Relaxed surfaces of Ni3Ca2 (R-3m)

Miller indices refer to the conventional cell with roughly a = 4.0 Å, c = 24.0 Å. A slab's termination, or an adsorbate's site, needn't be the most stable one. Unless it was free, the lattice is the bulk crystal's, which may come from another functional.

A (0001) slab (4 Ca and 6 Ni atoms, net moment 1.7 μB), relaxed in r2SCAN:
10
Lattice="3.9965 0 0 -1.9983 3.4611 0 0 0 27.6109" pbc="T T F"
Ca 0 0 7.577
Ni 1.998 1.154 9.373
Ni 0 2.307 9.764
Ni 0 0 10.181
Ca 1.998 1.154 12.039
Ca 0 2.307 15.572
Ni 0 0 17.429
Ni 1.998 1.154 17.847
Ni 0 2.307 18.238
Ca 0 0 20.034

A (0001) slab (2 Ca and 3 Ni atoms), relaxed in RPBE:
5
Lattice="3.9965 0 0 -1.9983 3.4611 0 0 0 19.6461" pbc="T T F"
Ca 0 0 7.542
Ni 1.998 1.154 9.356
Ni 0 2.307 9.823
Ni 0 0 10.29
Ca 1.998 1.154 12.105

A (0001) slab with N added as an adsorbate (6 Ca, 1 N and 9 Ni atoms), relaxed in RPBE with the first 9 atoms held:
16
Lattice="0 6.9222 0 -5.9948 3.4611 0 0 0 19.6461" pbc="T T F"
Ca 0 0 6.292
Ca -1.998 3.461 6.292
Ca -3.997 6.922 6.292
Ni -1.998 1.154 8.106
Ni -3.997 4.615 8.106
Ni 0 4.615 8.106
Ni -3.997 2.307 8.573
Ni 0 2.307 8.573
Ni -1.998 5.768 8.573
Ni -1.998 3.461 9.092
Ni -3.997 6.922 9.092
Ni 0 0 9.246
Ca -1.958 1.13 11.012
Ca -4.037 4.592 11.012
Ca 0 4.662 11.012
N 0 0 11.102
